Relaxed structures from a DFT study of Cl substituting for Ti at the coincidence interface of C54 TiSi2(001) with Ti-terminated TiN(111)

They can include metastable forms and reference structures, such as a clean host or a free molecule. Learned potentials proposed many of the starting structures, and made any amorphous part.

A periodic cell (ClN57Si84Ti117), relaxed in r2SCAN with the first 59 atoms held:
259
Lattice="11.873 4.1324 0 2.3153 12.3972 0 -0.4881 -0.3071 22.7451" pbc="T T T"
N 1.489 0.721 18.71
N 5.993 2.881 18.668
N 3.136 3.07 18.7
N 7.623 5.269 18.695
N 4.684 5.479 18.718
N 9.222 7.666 18.739
N 3.45 8.088 18.72
N 10.833 10.036 18.676
N 7.937 10.29 18.726
N 2.166 10.709 18.737
N 12.441 12.46 18.709
N 9.554 12.662 18.678
N 6.671 12.865 18.701
N 11.152 15.067 18.676
N 10.489 5.062 18.759
N 1.853 5.725 18.753
N 12.097 7.457 18.769
N 6.315 7.886 18.763
N 5.061 10.464 18.775
Ti 6.109 4.567 19.762
Ti 10.93 11.698 19.77
Ti 0.026 -0.016 19.913
Ti 4.564 2.109 19.883
Ti 1.655 2.391 19.912
Ti 8.968 4.285 19.94
Ti 7.717 6.919 19.888
Ti 4.81 7.104 19.927
Ti 12.232 9.164 19.925
Ti 9.324 9.356 19.869
Ti 3.497 9.743 19.923
Ti 8.077 11.992 19.931
Ti 5.141 12.143 19.874
Ti 12.467 14.15 19.894
Ti 9.672 14.332 19.906
Ti 3.227 4.673 19.955
Ti 10.572 6.721 20.025
Ti 1.941 7.447 19.95
Ti 6.492 9.552 20.028
Si 1.203 1.204 22.134
Si 3.486 2.709 22.093
Si 8.522 5.519 22.101
Si 6.182 6.657 22.086
Si 1.659 9.376 22.079
Si 10.833 9.557 22.088
Si 8.543 10.79 22.101
Si 3.856 11.013 22.117
Si 8.488 13.602 22.071
Si 10.798 15.091 22.109
Si 3.765 5.577 22.229
Si 1.316 6.602 22.236
Ti 6.071 3.892 22.257
Ti 1.279 3.96 22.319
Ti 10.782 3.991 22.339
Ti 3.899 8.213 22.34
Ti 8.494 8.15 22.325
Ti 6.212 12.269 22.303
Ti 10.915 12.4 22.256
Si 10.831 6.714 22.496
Si 6.184 9.599 22.482
Ti 5.407 2.248 1.521
Ti 12.545 14.646 1.528
Si 7.846 3.649 1.587
Si 3.062 3.658 1.63
Si 5.352 4.994 1.597
Ti 7.789 6.375 1.615
Si 3.021 9.095 1.631
Ti 10.168 10.51 1.597
Si 3.053 11.887 1.622
Si 12.596 11.907 1.595
Si 5.335 13.263 1.589
Si 10.099 13.252 1.569
Ti 0.697 2.217 1.713
Si 10.116 5.023 1.683
Ti 3.035 6.374 1.677
Si 5.466 7.759 1.701
Si 10.161 7.767 1.722
Si 7.793 9.111 1.712
Si 12.484 9.114 1.671
Ti 5.379 10.532 1.698
Si 7.83 11.863 1.655
Si 5.443 3.63 3.724
Si 10.179 11.929 3.728
Si 7.69 13.27 3.729
Si 12.452 13.272 3.724
Ti 10.109 14.645 3.73
Si 0.62 0.819 3.809
Ti 3.036 2.238 3.756
Si 0.684 3.641 3.782
Si 10.205 3.628 3.765
Si 3 4.978 3.782
Si 7.737 4.962 3.774
Ti 5.402 6.347 3.786
Ti 10.152 6.369 3.829
Si 7.805 7.743 3.803
Si 3.05 7.763 3.782
Si 5.365 9.114 3.792
Si 10.11 9.149 3.785
Ti 2.995 10.508 3.773
Ti 7.766 10.521 3.804
Ti 12.519 10.534 3.76
Si 5.406 11.932 3.791
Ti 8.926 12.595 5.848
Si 4.278 1.587 5.918
Si 1.809 2.891 5.869
Si 6.548 2.938 5.873
Ti 4.211 4.287 5.919
Ti 8.969 4.308 5.938
Si 1.85 5.699 5.866
Si 6.628 5.676 5.923
Si 11.392 5.676 5.943
Si 4.171 7.043 5.891
Ti 6.57 8.417 5.906
Ti 11.317 8.431 5.875
Ti 1.808 8.47 5.875
Si 4.213 9.834 5.882
Si 8.961 9.816 5.922
Si 6.534 11.212 5.904
Si 11.274 11.215 5.856
Ti 4.181 12.574 5.932
Si 11.334 13.989 5.889
Si 13.62 15.321 5.931
Si 8.911 7.045 5.951
Si 6.507 9.848 7.937
Si 11.314 9.847 7.931
Si 8.991 14.061 7.927
Si 1.876 1.601 8.042
Ti 1.857 4.281 7.958
Si 6.503 7.031 8.042
Si 1.779 7.061 7.967
Si 11.237 7.073 8.005
Ti 4.185 8.443 7.991
Si 4.13 11.166 8.027
Si 8.992 11.245 7.961
Si 4.215 2.86 8.148
Ti 6.591 4.305 8.126
Ti 11.335 4.302 8.134
Si 4.198 5.687 8.062
Si 9.001 5.724 8.099
Ti 8.929 8.458 8.109
Si 1.867 9.801 8.061
Ti 6.537 12.553 8.06
Ti 11.297 12.586 8.059
Si 11.225 15.28 8.089
Si 12.46 9.111 9.9
Si 7.732 10.885 9.967
Ti 0.499 2.242 10.097
Ti 2.852 6.313 10.088
Si 5.363 7.815 10.13
Ti 5.335 10.493 10.104
Ti 10.18 10.516 10.105
Ti 12.626 14.811 10.146
Ti 7.563 6.086 10.151
Si 2.978 8.952 10.205
Si 5.105 13.263 10.22
Si 2.743 3.632 10.305
Si 7.958 3.555 10.301
Si 3.163 11.764 10.342
Si 12.556 11.762 10.325
Si 10.085 5.07 10.36
Si 5.053 5.21 10.426
Si 10.289 7.928 10.36
Si 10.662 13.122 10.411
Si 7.906 8.579 10.505
Cl 8.013 13.692 10.792
Ti 12.194 9.105 12.391
Ti 4.479 2.171 12.532
Ti 1.687 2.376 12.508
Ti 8.981 4.323 12.546
Ti 3.31 4.783 12.513
Ti 10.605 6.663 12.526
Ti 4.86 7.105 12.497
Ti 2.003 7.422 12.546
Ti 6.453 9.533 12.496
Ti 3.558 9.856 12.488
Ti 8.084 11.909 12.464
Ti 5.138 12.136 12.538
Ti 9.709 14.347 12.459
Ti -0.088 0.026 12.58
Ti 6.193 4.538 12.565
Ti 7.756 6.981 12.64
Ti 9.353 9.314 12.592
Ti 10.961 11.716 12.585
Ti 12.547 14.083 12.662
N 3.007 1.42 13.725
N 0.137 1.672 13.729
N 4.637 3.822 13.714
N 1.742 4.055 13.661
N 6.238 6.212 13.727
N 3.356 6.444 13.719
N 10.738 8.375 13.716
N 4.95 8.819 13.677
N 2.104 9.053 13.728
N 12.364 10.767 13.692
N 9.446 10.998 13.723
N 6.568 11.215 13.681
N 3.661 11.46 13.738
N 8.179 13.597 13.711
N 7.515 3.589 13.758
N 9.114 6 13.754
N 7.835 8.622 13.784
N 11.044 13.386 13.757
N 12.668 15.771 13.762
Ti 1.491 0.709 14.95
Ti 5.992 2.878 14.926
Ti 3.114 3.098 14.933
Ti 4.737 5.49 14.937
Ti 1.85 5.702 14.91
Ti 12.112 7.452 14.92
Ti 3.46 8.111 14.942
Ti 10.858 10.058 14.927
Ti 7.941 10.277 14.945
Ti 5.07 10.484 14.924
Ti 9.564 12.662 14.93
Ti 6.674 12.871 14.928
Ti 10.484 5.055 14.969
Ti 7.613 5.278 14.961
Ti 9.234 7.671 14.981
Ti 6.327 7.888 14.966
Ti 2.204 10.707 14.97
Ti 12.468 12.442 14.959
Ti 11.181 15.052 14.97
N -0.003 -0.01 16.239
N 4.487 2.148 16.198
N 1.612 2.381 16.22
N 8.995 4.337 16.23
N 6.101 4.545 16.207
N 3.22 4.766 16.208
N 10.618 6.724 16.233
N 7.727 6.945 16.233
N 4.835 7.159 16.224
N 1.966 7.371 16.215
N 12.227 9.114 16.209
N 9.336 9.328 16.223
N 6.447 9.544 16.232
N 3.579 9.764 16.235
N 10.946 11.716 16.209
N 8.054 11.936 16.21
N 5.186 12.151 16.217
N 12.571 14.119 16.231
N 9.675 14.326 16.211
Ti 2.985 1.428 17.489
Ti 0.117 1.661 17.526
Ti 7.492 3.607 17.468
Ti 4.592 3.825 17.472
Ti 1.725 4.046 17.512
Ti 9.108 5.998 17.523
Ti 6.21 6.219 17.486
Ti 3.342 6.426 17.503
Ti 10.729 8.386 17.509
Ti 7.819 8.6 17.527
Ti 4.953 8.83 17.533
Ti 2.06 9.041 17.502
Ti 12.339 10.777 17.476
Ti 9.44 10.982 17.468
Ti 6.561 11.204 17.513
Ti 3.687 11.437 17.498
Ti 11.062 13.392 17.474
Ti 8.185 13.603 17.474
Ti 12.688 15.791 17.521

A slab (ClN57Si84Ti117, net moment 8.9 μB), relaxed in r2SCAN with the first 59 atoms held:
259
Lattice="11.873 4.1324 0 2.3153 12.3972 0 0 0 33.44" pbc="T T F"
N 5.993 2.881 12.629
N 10.833 10.036 12.637
N 9.554 12.662 12.638
N 11.152 15.067 12.637
N 1.489 0.721 12.671
N 3.136 3.07 12.661
N 10.489 5.062 12.72
N 7.623 5.269 12.656
N 4.684 5.479 12.679
N 1.853 5.725 12.714
N 12.097 7.457 12.729
N 9.222 7.666 12.7
N 6.315 7.886 12.724
N 3.45 8.088 12.681
N 7.937 10.29 12.687
N 5.061 10.464 12.736
N 2.166 10.709 12.698
N 12.441 12.46 12.67
N 6.671 12.865 12.661
Ti 6.109 4.567 13.722
Ti 10.93 11.698 13.731
Ti 4.564 2.109 13.843
Ti 7.717 6.919 13.849
Ti 9.324 9.356 13.83
Ti 5.141 12.143 13.834
Ti 1.655 2.391 13.873
Ti 8.968 4.285 13.901
Ti 3.227 4.673 13.916
Ti 4.81 7.104 13.888
Ti 1.941 7.447 13.91
Ti 12.232 9.164 13.885
Ti 3.497 9.743 13.884
Ti 8.077 11.992 13.892
Ti 2.341 12.381 13.874
Ti 12.467 14.15 13.855
Ti 9.672 14.332 13.866
Ti 10.572 6.721 13.986
Ti 6.492 9.552 13.988
Si 6.182 6.657 16.047
Si 10.833 9.557 16.049
Si 13.532 13.508 16.039
Si 8.488 13.602 16.032
Si 1.203 1.204 16.094
Si 3.486 2.709 16.054
Si 8.522 5.519 16.061
Si 8.543 10.79 16.062
Si 3.856 11.013 16.078
Si 10.798 15.091 16.07
Ti 6.071 3.892 16.218
Si 3.765 5.577 16.19
Si 1.316 6.602 16.196
Ti 10.915 12.4 16.217
Ti 1.279 3.96 16.28
Ti 10.782 3.991 16.3
Ti 3.899 8.213 16.301
Ti 8.494 8.15 16.286
Ti 6.212 12.269 16.264
Si 6.184 9.599 16.443
Si 10.831 6.714 16.457
Cl 2.201 10.714 4.668
Ti 4.492 2.156 6.503
Ti 1.61 2.37 6.516
Ti 8.968 4.35 6.512
Ti 6.103 4.554 6.502
Ti 3.221 4.763 6.506
Ti 10.599 6.72 6.516
Ti 7.716 6.944 6.513
Ti 4.836 7.161 6.518
Ti 1.955 7.349 6.514
Ti 12.215 9.107 6.513
Ti 9.335 9.328 6.505
Ti 6.454 9.553 6.518
Ti 3.583 9.764 6.511
Ti 10.954 11.72 6.506
Ti 8.075 11.943 6.508
Ti 5.214 12.169 6.517
Ti 2.313 12.39 6.508
Ti 12.559 14.115 6.503
Ti 9.688 14.339 6.503
N 12.684 15.788 7.649
N 2.99 1.431 7.674
N 7.484 3.608 7.667
N 4.602 3.824 7.666
N 1.722 4.039 7.676
N 11.984 5.794 7.677
N 9.103 6.002 7.679
N 6.217 6.219 7.675
N 3.338 6.433 7.675
N 10.717 8.385 7.676
N 7.834 8.605 7.676
N 4.966 8.816 7.678
N 2.076 9.043 7.652
N 12.33 10.778 7.674
N 9.45 10.995 7.669
N 6.573 11.213 7.677
N 3.692 11.435 7.657
N 11.054 13.387 7.663
N 8.186 13.608 7.667
Ti 1.486 0.7 8.899
Ti 5.985 2.881 8.886
Ti 3.102 3.096 8.899
Ti 10.486 5.053 8.905
Ti 7.6 5.276 8.897
Ti 4.716 5.491 8.895
Ti 1.841 5.705 8.909
Ti 12.098 7.444 8.91
Ti 9.218 7.665 8.91
Ti 6.333 7.884 8.912
Ti 3.452 8.103 8.905
Ti 10.831 10.055 8.896
Ti 7.946 10.268 8.905
Ti 5.065 10.489 8.904
Ti 2.189 10.711 8.897
Ti 12.45 12.453 8.885
Ti 9.568 12.664 8.886
Ti 6.682 12.88 8.9
Ti 11.188 15.063 8.888
N 4.486 2.151 10.166
N 1.603 2.373 10.187
N 8.99 4.335 10.173
N 6.099 4.553 10.162
N 3.214 4.766 10.18
N 10.603 6.719 10.189
N 7.721 6.941 10.188
N 4.83 7.161 10.184
N 1.955 7.379 10.179
N 12.216 9.108 10.186
N 9.33 9.321 10.185
N 6.447 9.543 10.194
N 3.569 9.767 10.187
N 10.948 11.721 10.165
N 8.06 11.937 10.173
N 5.183 12.152 10.183
N 12.567 14.126 10.169
N 9.679 14.333 10.156
N 14.18 16.513 10.186
Ti 7.494 3.608 11.426
Ti 4.593 3.826 11.432
Ti 6.208 6.224 11.444
Ti 12.336 10.778 11.443
Ti 9.437 10.984 11.432
Ti 11.063 13.397 11.427
Ti 8.185 13.605 11.438
Ti 2.982 1.427 11.451
Ti 1.724 4.045 11.483
Ti 11.985 5.787 11.487
Ti 9.107 5.996 11.474
Ti 3.337 6.427 11.472
Ti 10.723 8.379 11.473
Ti 7.82 8.599 11.486
Ti 4.952 8.829 11.496
Ti 2.057 9.044 11.456
Ti 6.562 11.204 11.477
Ti 3.681 11.435 11.46
Ti 12.684 15.79 11.472
Ti 4.928 1.937 18.233
Ti 12.068 14.343 18.243
Si 7.367 3.336 18.296
Si 2.588 3.353 18.335
Si 4.874 4.683 18.304
Ti 7.311 6.071 18.32
Si 2.54 8.802 18.343
Ti 9.697 10.211 18.314
Si 2.577 11.588 18.33
Si 12.126 11.613 18.316
Si 9.621 12.948 18.294
Si 4.853 12.961 18.302
Si 9.637 4.71 18.393
Ti 2.562 6.079 18.389
Ti 12.088 6.052 18.424
Si 4.996 7.466 18.399
Si 9.684 7.47 18.428
Si 7.319 8.815 18.421
Si 12.013 8.816 18.393
Ti 4.903 10.232 18.407
Si 7.358 11.558 18.359
Si 4.997 3.315 20.43
Si 7.244 12.956 20.446
Si 0.155 0.518 20.517
Ti 2.58 1.939 20.473
Si 2.541 4.678 20.485
Si 7.288 4.654 20.473
Ti 4.936 6.052 20.477
Ti 9.692 6.066 20.528
Si 7.332 7.447 20.499
Si 2.577 7.48 20.504
Si 12.089 7.474 20.503
Si 4.898 8.812 20.503
Si 9.659 8.843 20.503
Ti 2.539 10.213 20.492
Ti 7.3 10.223 20.516
Ti 12.059 10.232 20.491
Si 4.955 11.634 20.507
Si 9.733 11.625 20.463
Si 11.997 12.967 20.474
Ti 9.666 14.332 20.453
Si 12.073 15.715 20.486
Si 1.358 2.608 22.59
Si 6.129 2.609 22.564
Ti 3.774 3.997 22.594
Ti 8.503 3.98 22.643
Si 1.401 5.38 22.585
Si 6.167 5.406 22.582
Si 3.723 6.748 22.587
Si 8.479 6.77 22.61
Ti 6.118 8.148 22.62
Ti 10.875 8.143 22.619
Si 3.75 9.539 22.602
Si 8.526 9.54 22.603
Si 6.06 10.896 22.636
Si 10.841 10.903 22.628
Ti 3.707 12.268 22.635
Ti 8.486 12.281 22.595
Ti 13.245 12.307 22.647
Si 6.132 13.653 22.611
Si 10.915 5.381 22.652
Si 10.908 13.685 22.651
Si 13.157 14.999 22.671
Si 1.385 1.28 24.731
Si 3.713 2.627 24.739
Ti 1.381 3.985 24.716
Ti 6.136 4.004 24.687
Si 3.811 5.39 24.739
Si 8.444 5.436 24.717
Si 1.441 6.711 24.706
Ti 3.748 8.139 24.703
Ti 8.501 8.171 24.73
Si 10.947 9.524 24.749
Si 3.732 10.853 24.727
Si 8.492 10.884 24.719
Si 8.468 13.693 24.697
Ti 10.903 4.032 24.846
Si 6.07 6.753 24.755
Si 10.805 6.763 24.761
Si 6.169 9.527 24.764
Ti 6.097 12.278 24.814
Ti 10.851 12.252 24.829
Si 13.151 13.676 24.974
Si 10.914 15.002 24.967
Si 9.441 4.861 26.811
Ti 9.784 10.275 26.839
Si 12.312 11.417 26.801
Si 2.774 11.486 26.844
Si 9.423 13.07 26.819
Ti 4.893 1.903 26.851
Si 2.562 3.34 26.893
Si 7.212 3.4 26.936
Si 4.958 4.618 26.856
Ti 2.631 6.029 26.898
Ti 11.974 6.02 26.854
Ti 7.251 6.118 26.909
Si 4.924 7.526 26.871
Si 9.676 7.551 26.917
Si 2.662 8.745 26.944
Si 12.079 8.738 26.908
Si 7.327 8.815 26.911
Ti 4.986 10.245 26.873
Si 7.466 11.459 26.861
Si 4.732 13.095 26.867

A slab (ClN57Si84Ti117, net moment 9.8 μB), relaxed in r2SCAN with the first 59 atoms held:
259
Lattice="11.873 4.1324 0 2.3153 12.3972 0 0 0 33.44" pbc="T T F"
N 5.993 2.881 12.629
N 10.833 10.036 12.637
N 9.554 12.662 12.638
N 11.152 15.067 12.637
N 1.489 0.721 12.671
N 3.136 3.07 12.661
N 10.489 5.062 12.72
N 7.623 5.269 12.656
N 4.684 5.479 12.679
N 1.853 5.725 12.714
N 12.097 7.457 12.729
N 9.222 7.666 12.7
N 6.315 7.886 12.724
N 3.45 8.088 12.681
N 7.937 10.29 12.687
N 5.061 10.464 12.736
N 2.166 10.709 12.698
N 12.441 12.46 12.67
N 6.671 12.865 12.661
Ti 6.109 4.567 13.722
Ti 10.93 11.698 13.731
Ti 4.564 2.109 13.843
Ti 7.717 6.919 13.849
Ti 9.324 9.356 13.83
Ti 5.141 12.143 13.834
Ti 1.655 2.391 13.873
Ti 8.968 4.285 13.901
Ti 3.227 4.673 13.916
Ti 4.81 7.104 13.888
Ti 1.941 7.447 13.91
Ti 12.232 9.164 13.885
Ti 3.497 9.743 13.884
Ti 8.077 11.992 13.892
Ti 2.341 12.381 13.874
Ti 12.467 14.15 13.855
Ti 9.672 14.332 13.866
Ti 10.572 6.721 13.986
Ti 6.492 9.552 13.988
Si 6.182 6.657 16.047
Si 10.833 9.557 16.049
Si 13.532 13.508 16.039
Si 8.488 13.602 16.032
Si 1.203 1.204 16.094
Si 3.486 2.709 16.054
Si 8.522 5.519 16.061
Si 8.543 10.79 16.062
Si 3.856 11.013 16.078
Si 10.798 15.091 16.07
Ti 6.071 3.892 16.218
Si 3.765 5.577 16.19
Si 1.316 6.602 16.196
Ti 10.915 12.4 16.217
Ti 1.279 3.96 16.28
Ti 10.782 3.991 16.3
Ti 3.899 8.213 16.301
Ti 8.494 8.15 16.286
Ti 6.212 12.269 16.264
Si 6.184 9.599 16.443
Si 10.831 6.714 16.457
Ti 4.488 2.155 6.504
Ti 1.608 2.373 6.51
Ti 8.99 4.333 6.507
Ti 6.106 4.551 6.503
Ti 3.222 4.767 6.507
Ti 10.603 6.722 6.513
Ti 7.722 6.941 6.51
Ti 4.84 7.161 6.512
Ti 1.958 7.377 6.51
Ti 12.215 9.114 6.511
Ti 9.335 9.328 6.511
Ti 6.455 9.549 6.514
Ti 3.575 9.77 6.515
Ti 10.95 11.723 6.502
Ti 8.069 11.939 6.505
Ti 5.189 12.158 6.512
Ti 2.312 12.38 6.511
Ti 12.569 14.12 6.505
Ti 9.687 14.336 6.499
N 2.988 1.429 7.669
N 7.487 3.607 7.662
N 4.602 3.824 7.663
N 1.723 4.041 7.671
N 11.983 5.781 7.675
N 9.105 5.998 7.674
N 6.219 6.217 7.67
N 3.337 6.436 7.67
N 10.717 8.387 7.674
N 7.835 8.604 7.674
N 4.955 8.823 7.676
N 2.077 9.044 7.672
N 12.332 10.782 7.669
N 9.449 10.995 7.667
N 6.569 11.213 7.671
N 3.691 11.435 7.677
N 11.066 13.393 7.661
N 8.183 13.608 7.662
N 12.685 15.787 7.67
Ti 1.488 0.704 8.904
Ti 5.984 2.88 8.884
Ti 3.102 3.097 8.897
Ti 10.485 5.057 8.91
Ti 7.602 5.276 8.893
Ti 4.717 5.49 8.892
Ti 1.841 5.707 8.904
Ti 12.099 7.447 8.909
Ti 9.216 7.665 8.908
Ti 6.334 7.882 8.91
Ti 3.455 8.1 8.91
Ti 10.832 10.054 8.895
Ti 7.947 10.27 8.903
Ti 5.069 10.488 8.909
Ti 2.19 10.711 8.903
Ti 12.447 12.45 8.89
Ti 9.565 12.665 8.885
Ti 6.682 12.879 8.895
Ti 11.183 15.062 8.893
N 4.486 2.151 10.164
N 1.604 2.374 10.188
N 8.989 4.336 10.173
N 6.1 4.553 10.16
N 3.214 4.766 10.177
N 10.604 6.72 10.19
N 7.723 6.94 10.186
N 4.831 7.161 10.185
N 1.955 7.378 10.178
N 12.216 9.111 10.184
N 9.331 9.321 10.183
N 6.448 9.542 10.194
N 3.571 9.765 10.191
N 10.947 11.72 10.165
N 8.058 11.936 10.171
N 5.184 12.152 10.183
N 12.565 14.125 10.173
N 9.678 14.332 10.156
N 14.18 16.515 10.19
Ti 7.493 3.609 11.425
Ti 4.593 3.827 11.432
Ti 6.208 6.224 11.443
Ti 12.336 10.778 11.444
Ti 9.438 10.984 11.431
Ti 11.062 13.396 11.428
Ti 8.186 13.605 11.437
Ti 2.983 1.427 11.451
Ti 1.724 4.044 11.482
Ti 11.985 5.787 11.489
Ti 9.107 5.997 11.475
Ti 3.337 6.426 11.472
Ti 10.722 8.378 11.472
Ti 7.82 8.6 11.484
Ti 4.952 8.828 11.498
Ti 2.057 9.044 11.457
Ti 6.563 11.204 11.478
Ti 3.681 11.436 11.461
Ti 12.684 15.79 11.474
Ti 4.928 1.939 18.23
Ti 12.069 14.344 18.243
Si 7.369 3.337 18.294
Si 2.59 3.354 18.338
Si 4.875 4.685 18.303
Ti 7.312 6.071 18.318
Si 2.54 8.801 18.343
Ti 9.697 10.209 18.312
Si 2.578 11.591 18.331
Si 12.126 11.611 18.317
Si 9.621 12.949 18.29
Si 4.854 12.964 18.305
Si 9.638 4.711 18.395
Ti 2.562 6.079 18.39
Ti 12.089 6.053 18.428
Si 4.997 7.466 18.398
Si 9.684 7.468 18.43
Si 7.319 8.813 18.419
Si 12.013 8.814 18.399
Ti 4.902 10.233 18.406
Si 7.358 11.558 18.355
Si 4.996 3.317 20.425
Si 7.246 12.958 20.436
Ti 9.666 14.333 20.448
Si 0.153 0.516 20.523
Ti 2.573 1.945 20.48
Si 2.539 4.679 20.491
Si 7.288 4.654 20.47
Ti 4.938 6.052 20.476
Ti 9.696 6.065 20.532
Si 7.335 7.447 20.496
Si 2.58 7.479 20.504
Si 12.093 7.476 20.515
Si 4.898 8.812 20.499
Si 9.666 8.841 20.504
Ti 2.54 10.212 20.491
Ti 7.303 10.222 20.509
Ti 12.065 10.231 20.499
Si 4.951 11.636 20.505
Si 9.732 11.624 20.456
Si 12 12.968 20.47
Si 12.077 15.717 20.486
Si 1.35 2.616 22.628
Si 6.133 2.616 22.556
Ti 3.779 3.997 22.593
Ti 8.508 3.982 22.641
Si 1.402 5.366 22.609
Si 6.172 5.41 22.578
Si 3.722 6.742 22.585
Si 8.482 6.768 22.61
Ti 6.118 8.146 22.616
Ti 10.871 8.133 22.631
Si 3.744 9.537 22.601
Si 8.524 9.537 22.595
Si 6.062 10.89 22.616
Si 10.843 10.916 22.611
Ti 3.711 12.283 22.642
Ti 8.484 12.282 22.585
Ti 13.245 12.304 22.642
Si 6.128 13.647 22.589
Si 10.912 13.69 22.64
Si 10.927 5.389 22.665
Si 13.165 14.999 22.674
Si 3.749 2.597 24.706
Ti 6.154 4.008 24.681
Si 3.815 5.384 24.734
Si 8.462 5.441 24.712
Si 1.429 6.716 24.704
Ti 3.739 8.13 24.701
Ti 8.494 8.175 24.721
Si 10.906 9.543 24.724
Si 3.765 10.86 24.708
Si 8.471 10.89 24.711
Si 8.493 13.694 24.685
Si 1.383 1.282 24.787
Ti 1.393 3.994 24.798
Si 6.078 6.758 24.751
Si 10.824 6.752 24.814
Si 6.159 9.532 24.758
Ti 6.097 12.275 24.768
Ti 10.856 12.258 24.814
Ti 10.896 4.029 24.851
Si 10.914 15 24.948
Si 13.157 13.689 24.957
Ti 4.94 1.895 26.848
Si 2.769 3.265 26.833
Si 9.421 4.808 26.801
Si 11.873 8.816 26.849
Ti 9.72 10.256 26.836
Si 2.703 11.358 26.79
Si 12.286 11.411 26.794
Si 7.413 11.496 26.839
Si 9.442 13.036 26.8
Si 7.217 3.386 26.933
Si 4.982 4.636 26.859
Ti 2.616 6.02 26.869
Ti 7.258 6.117 26.906
Si 4.921 7.529 26.871
Si 9.609 7.515 26.914
Si 7.296 8.823 26.889
Ti 4.969 10.245 26.884
Si 4.773 12.997 26.859
Si 2.666 8.705 26.953
Ti 12.007 6.04 27.061
Cl 11.948 5.942 29.328
